Relaxed point defects in W (Pm-3n)

Each is one defect in a periodic cell, named by the atoms that it adds and removes. Nearby atoms may have rearranged, and its site needn't be the most stable one. Unless it was free, the lattice is the bulk crystal's, which may come from another functional.

Dy in place of one W atom (DyW63), relaxed in r2SCAN:
64
Lattice="10.108 0 0 0 10.108 0 0 0 10.108" pbc="T T T"
W 7.576 3.791 0
W 7.576 6.317 0
W 5.06 2.529 1.26
W 0.001 2.56 1.257
W 0.001 7.548 1.257
W 5.06 7.579 1.26
Dy 1.264 0 2.527
W 3.854 0 2.527
W 6.318 0 2.527
W 8.781 0 2.527
W 7.583 2.536 2.527
W 2.552 2.584 2.527
W 1.251 5.054 2.527
W 3.79 5.054 2.527
W 6.314 5.054 2.527
W 8.842 5.054 2.527
W 2.552 7.524 2.527
W 7.583 7.572 2.527
W 5.06 2.529 3.794
W 0.001 2.56 3.797
W 0.001 7.548 3.797
W 5.06 7.579 3.794
W 5.052 0 5.063
W 10.083 0 5.111
W 2.526 1.27 5.087
W 7.575 1.267 5.056
W 2.527 3.795 5.059
W 7.576 3.791 5.054
W 5.055 5.054 5.056
W 10.104 5.054 5.059
W 2.527 6.313 5.059
W 7.576 6.317 5.054
W 2.526 8.838 5.087
W 7.575 8.841 5.056
W 0 2.532 6.322
W 5.059 2.527 6.318
W 0 7.576 6.322
W 5.059 7.581 6.318
W 1.276 0 7.581
W 3.793 0 7.581
W 6.321 0 7.581
W 8.845 0 7.581
W 2.531 2.532 7.581
W 7.58 2.529 7.581
W 1.264 5.054 7.581
W 3.795 5.054 7.581
W 6.318 5.054 7.581
W 8.84 5.054 7.581
W 2.531 7.576 7.581
W 7.58 7.579 7.581
W 0 2.532 8.84
W 5.059 2.527 8.844
W 0 7.576 8.84
W 5.059 7.581 8.844
W 5.052 0 10.099
W 10.083 0 10.051
W 2.526 1.27 10.075
W 7.575 1.267 10.106
W 2.527 3.795 10.103
W 5.055 5.054 10.106
W 10.104 5.054 10.103
W 2.527 6.313 10.103
W 2.526 8.838 10.075
W 7.575 8.841 10.106
